Relaxed structures: P-62m Pt2Ge(10-11) on Fm-3m CaO(100)

1 cell of Pt2Ge(10-11) on 4 of CaO(100), with [1-210] along [011]; the film is strained by +1.0% and −0.5% in the plane and −0.3% along its normal. The learned potential PET-MAD placed the film on the substrate, for up to three pairs of terminations. DFT then relaxed up to 6 Å on each side of the interface, with the rest of the substrate held and the rest of the film rigid, and the same atoms of each slab alone.

The interface (32 Ca, 12 Ge, 32 O and 24 Pt atoms), relaxed in r2SCAN+rVV10:
100
Lattice="-6.7783 0 0 -3.3892 -6.7783 0 0 0 43.2" pbc="T T F"
Ca -8.472 -5.087 6.606
Ca -5.083 -5.087 6.606
O -6.779 -3.392 6.638
O -3.39 -3.392 6.638
Ca -5.083 -1.698 6.606
Ca -1.694 -1.698 6.606
O -6.779 -0.003 6.638
O -3.39 -0.003 6.638
O -8.474 -5.084 8.982
O -5.085 -5.084 8.982
Ca -6.778 -3.39 8.972
Ca -3.389 -3.39 8.972
O -5.085 -1.695 8.982
O -1.695 -1.695 8.982
Ca -6.778 -0.001 8.972
Ca -3.389 -0.001 8.972
Ca -8.473 -5.084 11.364
Ca -5.084 -5.084 11.364
O -6.778 -3.389 11.364
O -3.389 -3.389 11.364
Ca -5.084 -1.695 11.364
Ca -1.695 -1.695 11.364
O -3.389 0 11.364
O 0 0 11.364
O -8.473 -5.084 13.761
O -5.084 -5.084 13.761
Ca -6.778 -3.389 13.761
Ca -3.389 -3.389 13.761
O -5.084 -1.695 13.761
O -1.695 -1.695 13.761
Ca -3.389 0 13.761
Ca 0 0 13.761
Ca -8.473 -5.084 16.157
Ca -5.084 -5.084 16.157
O -6.778 -3.389 16.157
O -3.389 -3.389 16.157
Ca -5.084 -1.695 16.157
Ca -1.695 -1.695 16.157
O -3.389 0 16.157
O 0 0 16.157
O -8.473 -5.084 18.554
O -5.084 -5.084 18.554
Ca -6.778 -3.389 18.554
Ca -3.389 -3.389 18.554
O -5.084 -1.695 18.554
O -1.695 -1.695 18.554
Ca -3.389 0 18.554
Ca 0 0 18.554
O -3.392 -6.769 20.937
Ca -8.461 -5.086 20.932
Ca -5.093 -5.074 20.947
O -6.757 -3.394 20.949
Ca -5.084 -1.701 20.936
Ca -1.699 -1.687 20.923
O -6.776 -6.772 20.956
O -3.414 -3.394 20.952
O -8.465 -5.093 23.204
O -1.707 -1.678 23.167
Ca -3.388 -6.764 23.287
Ca -3.296 -3.365 23.335
O -5.11 -1.72 23.271
O -5.064 -5.074 23.389
Ca -6.877 -3.39 23.383
Ca -3.391 -0.005 23.409
Pt -5.306 -1.79 25.399
Pt -4.825 -4.889 25.54
Ge -0.317 -0.381 26.322
Pt -2.804 -0.648 26.444
Ge -3.552 -3.005 26.643
Pt -7.777 -2.845 26.629
Ge -7.036 -5.197 26.721
Pt -9.357 -5.214 27.389
Pt -5.196 -1.181 27.993
Pt -5.432 -3.994 28.165
Pt -4.655 -6.719 28.65
Pt -2.586 -2.455 29.043
Ge -6.905 -2.391 29.526
Pt -7.717 -4.77 29.706
Ge -3.519 -4.757 29.788
Ge -3.524 -0.372 29.884
Pt -5.929 -0.276 30.491
Pt -4.83 -2.923 30.905
Pt -5.442 -5.732 31.265
Pt -1.44 -1.759 31.626
Pt -2.44 -4.383 32.072
Pt -4.347 -0.044 32.721
Ge -3.512 -6.765 32.804
Ge -6.889 -4.5 32.866
Ge -3.557 -2.467 33.112
Pt -6.086 -2.293 33.438
Pt -4.546 -4.846 33.906
Pt -2.092 -0.868 34.281
Pt -8.34 -3.595 34.842
Pt -8.989 -6.326 35.15
Pt -4.293 -2.139 35.63
Ge -6.785 -1.991 36.004
Ge -6.828 -6.648 36.168
Pt -5.987 -4.353 36.211
Ge -3.459 -4.415 36.287
Pt -4.451 -6.672 36.626

The strained slab of P-62m Pt2Ge(10-11) alone (12 Ge and 24 Pt atoms), relaxed in r2SCAN+rVV10:
36
Lattice="-6.7783 0 0 -3.3892 -6.7783 0 0 0 24" pbc="T T F"
Ge -3.091 -3.206 6.573
Pt -5.252 -2.098 6.56
Pt -4.963 -4.914 6.718
Ge -6.901 -0.362 6.986
Pt -7.508 -3.28 7.116
Pt -2.484 -0.923 7.292
Ge -6.939 -5.54 8.052
Pt -2.617 -5.068 8.162
Pt -4.784 -0.817 8.875
Pt -5.402 -3.6 9.099
Pt -1.004 -0.091 9.363
Pt -2.577 -2.469 9.719
Pt -7.638 -4.863 10.409
Ge -6.983 -2.362 10.408
Ge -3.535 -4.718 10.544
Ge -3.475 -0.592 11.039
Pt -5.962 -0.208 11.332
Pt -4.818 -2.863 11.726
Pt -5.431 -5.672 12.086
Pt -1.429 -1.699 12.446
Pt -2.429 -4.323 12.893
Pt -7.725 -6.763 13.541
Ge -3.5 -6.705 13.624
Ge -6.878 -4.44 13.686
Ge -3.545 -2.407 13.933
Pt -6.074 -2.233 14.258
Pt -4.535 -4.787 14.726
Pt -2.08 -0.808 15.101
Pt -8.328 -3.535 15.662
Pt -8.977 -6.266 15.971
Pt -4.281 -2.079 16.451
Ge -6.774 -1.931 16.825
Ge -6.816 -6.588 16.989
Pt -5.975 -4.293 17.031
Ge -3.447 -4.355 17.107
Pt -4.439 -6.612 17.446

The interface (32 Ca, 12 Ge, 32 O and 24 Pt atoms), relaxed in r2SCAN+rVV10:
100
Lattice="-6.7783 0 0 -3.3892 -6.7783 0 0 0 43.2" pbc="T T F"
Ca -8.472 -5.087 6.656
Ca -5.083 -5.087 6.656
O -6.779 -3.392 6.687
O -3.39 -3.392 6.687
Ca -5.083 -1.698 6.656
Ca -1.694 -1.698 6.656
O -6.779 -0.003 6.687
O -3.39 -0.003 6.687
O -8.474 -5.084 9.032
O -5.085 -5.084 9.032
Ca -6.778 -3.39 9.022
Ca -3.389 -3.39 9.022
O -5.085 -1.695 9.032
O -1.695 -1.695 9.032
Ca -6.778 -0.001 9.022
Ca -3.389 -0.001 9.022
Ca -8.473 -5.084 11.414
Ca -5.084 -5.084 11.414
O -6.778 -3.389 11.414
O -3.389 -3.389 11.414
Ca -5.084 -1.695 11.414
Ca -1.695 -1.695 11.414
O -3.389 0 11.414
O 0 0 11.414
O -8.473 -5.084 13.81
O -5.084 -5.084 13.81
Ca -6.778 -3.389 13.81
Ca -3.389 -3.389 13.81
O -5.084 -1.695 13.81
O -1.695 -1.695 13.81
Ca -3.389 0 13.81
Ca 0 0 13.81
Ca -8.473 -5.084 16.207
Ca -5.084 -5.084 16.207
O -6.778 -3.389 16.207
O -3.389 -3.389 16.207
Ca -5.084 -1.695 16.207
Ca -1.695 -1.695 16.207
O -3.389 0 16.207
O 0 0 16.207
O -8.473 -5.084 18.603
O -5.084 -5.084 18.603
Ca -6.778 -3.389 18.603
Ca -3.389 -3.389 18.603
O -5.084 -1.695 18.603
O -1.695 -1.695 18.603
Ca -3.389 0 18.603
Ca 0 0 18.603
O -10.161 -6.777 20.987
Ca -8.462 -5.082 20.997
Ca -5.084 -5.094 20.986
O -6.788 -3.405 20.993
O -3.362 -3.404 21.008
Ca -5.069 -1.698 20.971
Ca -1.69 -1.711 20.985
O -3.381 -0.002 21.005
O -5.054 -1.699 23.214
Ca -10.154 -6.777 23.335
O -5.084 -5.112 23.282
O -1.644 -1.741 23.315
O -8.493 -5.09 23.417
Ca -6.672 -3.404 23.395
Ca -3.459 -3.382 23.426
Ca -3.381 -0.037 23.443
Pt -1.357 -1.853 25.434
Pt -8.583 -4.913 25.605
Ge -6.313 -0.457 26.34
Ge -6.246 -5.224 26.407
Pt -3.827 -0.68 26.501
Pt -5.567 -2.901 26.847
Ge -3.031 -3.094 26.856
Pt -4.051 -5.319 27.5
Pt -1.445 -1.4 28.039
Pt -7.789 -4.288 28.183
Pt -5.517 -0.097 28.805
Ge -3.101 -0.041 29.142
Pt -3.825 -2.556 29.33
Ge -6.386 -2.491 29.356
Ge -3.107 -5.043 30.109
Pt -5.536 -4.782 30.052
Pt -0.951 -0.622 30.659
Pt -8.28 -3.442 30.971
Pt -7.667 -6.247 31.331
Pt -5.439 -2.128 31.701
Ge -2.957 -1.683 31.865
Ge -6.377 -4.399 32.55
Pt -3.732 -4.281 32.621
Ge -6.431 -0.071 32.782
Pt -5.43 -6.661 33.333
Pt -7.225 -2.288 33.763
Pt -8.229 -5.478 33.974
Pt -4.105 -1.652 34.075
Pt -5.409 -4.068 34.929
Ge -2.958 -3.688 35.062
Pt -3.633 -6.013 35.792
Pt -2.014 -1.504 35.852
Ge -6.388 -1.986 36.12
Pt -4.655 -0.304 36.336
Pt -7.694 -4.192 36.375
Ge -5.92 -5.94 36.546

The strained slab of P-62m Pt2Ge(10-11) alone (12 Ge and 24 Pt atoms), relaxed in r2SCAN+rVV10:
36
Lattice="-6.7783 0 0 -3.3892 -6.7783 0 0 0 24" pbc="T T F"
Pt -7.223 -2.577 6.542
Pt -8.745 -4.924 6.937
Ge -6.222 -4.885 6.855
Ge -2.844 -2.65 6.958
Ge -6.149 -0.499 7.188
Pt -3.678 -0.375 7.496
Pt -4.992 -2.976 8.022
Pt -4.273 -5.649 8.37
Pt -1.487 -1.622 8.869
Pt -7.286 -4.423 9.248
Pt -5.406 -0.16 9.757
Ge -6.265 -6.722 10.003
Ge -2.846 -4.726 10.286
Ge -6.256 -2.473 10.297
Pt -3.657 -2.408 10.398
Pt -5.154 -4.854 11.164
Pt -0.789 -0.702 11.577
Pt -8.148 -3.547 11.896
Pt -7.535 -6.353 12.256
Pt -5.307 -2.233 12.626
Ge -2.825 -1.789 12.79
Ge -6.245 -4.505 13.475
Pt -3.6 -4.386 13.546
Ge -6.299 -0.176 13.707
Pt -5.298 -6.766 14.258
Pt -7.093 -2.393 14.688
Pt -8.097 -5.583 14.899
Pt -3.973 -1.758 15
Pt -5.277 -4.174 15.855
Ge -2.826 -3.793 15.987
Pt -3.501 -6.119 16.717
Pt -1.882 -1.609 16.777
Ge -6.256 -2.091 17.046
Pt -7.562 -4.298 17.3
Pt -4.524 -0.409 17.261
Ge -5.788 -6.046 17.471
